Relaxed structures: In0.875Ga0.125As/Al0.6875Ga0.3125As0.25Sb0.75 on In0.375Al0.625As(001)

Each layer is strained to the substrate's lattice, and an alloy is one quasirandom cell.

Bulk Al0.6875Ga0.3125As0.25Sb0.75, strained in its (001) plane (11 Al, 4 As, 5 Ga and 12 Sb atoms), relaxed in r2SCAN+rVV10:
32
Lattice="8.235 0 0 0 8.235 0 0 0 12.4235" pbc="T T T"
Al 0.117 4.126 0.845
Al 3.988 4.14 0.863
Al 0.105 8.226 0.866
Al 4.004 8.213 0.884
As 2.04 4.145 2.368
Sb 6.182 4.147 2.353
As 2.041 8.211 2.371
Sb 6.185 8.209 2.352
Al 2.05 2.063 3.716
Ga 1.999 6.177 3.831
Al 6.171 2.048 3.914
Al 6.297 6.192 4.008
Sb 0.053 2.044 5.417
Sb 4.053 2.036 5.425
As 0.074 6.2 5.41
Sb 4.087 6.197 5.427
Ga 0.025 4.215 6.868
Ga 4.105 4.118 6.964
Al 0.11 8.134 6.955
Ga 4.011 8.231 7.053
Sb 2.038 4.128 8.503
Sb 6.203 4.135 8.501
As 2.029 8.221 8.495
Sb 6.191 8.215 8.514
Al 2.038 1.95 9.975
Al 2.056 6.282 9.983
Al 6.184 2.058 10.123
Ga 6.17 6.174 10.132
Sb 0.053 2.044 11.676
Sb 4.054 2.046 11.675
Sb 0.048 6.189 11.654
Sb 4.06 6.188 11.655

A superlattice of the two layers (18 Al, 31 As, 9 Ga, 21 In and 17 Sb atoms), relaxed in r2SCAN:
96
Lattice="8.235 0 0 0 8.235 0 0 0 37.3939" pbc="T T T"
In 0.03 4.188 0.688
In 0.03 8.156 0.672
In 4.083 0.006 0.8
Ga 4.072 4.124 0.79
As 6.1 4.132 2.186
As 2.121 4.123 2.27
As 6.212 8.221 2.283
As 2.016 8.232 2.359
In 6.188 2.083 3.834
In 2.044 2.083 3.922
In 2.067 6.155 3.907
In 6.161 6.152 3.856
As 4.152 2.058 5.473
As 8.198 2.068 5.504
As 4.131 6.174 5.476
As 8.216 6.163 5.464
In 4.148 4.124 7.069
In 8.204 4.136 7.089
In 4.145 8.225 7.072
In 8.202 8.212 7.09
As 2.072 0.004 8.642
As 2.065 4.113 8.621
As 6.169 4.211 8.722
As 6.156 8.135 8.743
In 2.086 2.073 10.228
In 6.157 2.069 10.215
In 2.083 6.162 10.221
Ga 6.157 6.158 10.218
As 8.134 6.176 11.668
As 8.232 2.052 11.765
As 4.222 6.088 11.757
As 4.131 2.151 11.855
Ga 4.16 4.141 13.288
In 8.202 4.138 13.302
In 4.156 8.212 13.306
In 8.197 8.209 13.312
As 2.166 4.141 14.727
As 6.076 4.118 14.838
As 2.063 8.221 14.843
As 6.173 0.003 14.949
In 2.096 2.096 16.366
In 2.081 6.145 16.391
In 6.145 2.091 16.506
In 6.154 6.148 16.492
As 0.06 2.088 18.018
As 0.046 6.151 18.026
As 4.059 2.072 18.109
As 4.068 6.168 18.075
Al 0.113 0.001 19.352
Al 0.097 4.12 19.415
Al 4.002 8.215 19.434
Al 4.012 4.143 19.465
As 2.034 4.142 20.925
As 2.028 8.215 20.901
Sb 6.205 8.212 20.878
Sb 6.192 4.145 20.955
Al 2.046 2.058 22.265
Ga 1.996 6.181 22.378
Al 6.179 2.028 22.476
Al 6.308 6.213 22.566
Sb 0.059 2.041 23.979
Sb 4.052 2.03 23.977
As 0.079 6.208 23.973
Sb 4.088 6.204 23.978
Ga 0.028 4.217 25.428
Ga 4.107 4.118 25.518
Al 0.11 8.137 25.521
Ga 4.009 8.231 25.615
Sb 2.04 4.128 27.069
Sb 6.206 4.136 27.066
As 2.028 8.221 27.059
Sb 6.191 8.216 27.078
Al 2.038 1.944 28.543
Al 2.05 6.287 28.55
Al 6.193 2.056 28.691
Ga 6.174 6.176 28.702
Sb 4.058 2.038 30.235
Sb 0.05 6.205 30.237
Sb 4.057 6.195 30.216
Sb 0.058 2.025 30.258
Al 0.129 4.123 31.826
Al 3.98 4.139 31.832
Al 0.094 8.225 31.912
Al 4.009 8.211 31.879
Sb 6.178 4.147 33.298
As 2.049 4.144 33.354
As 2.065 8.21 33.39
Sb 6.156 8.208 33.4
Al 2.082 2.075 34.722
Ga 2.015 6.162 34.848
Al 6.131 2.096 34.911
Al 6.272 6.141 35.009
Sb 0.044 2.061 36.347
As 0.061 6.165 36.36
Sb 4.05 2.149 36.476
Sb 4.09 6.098 36.479
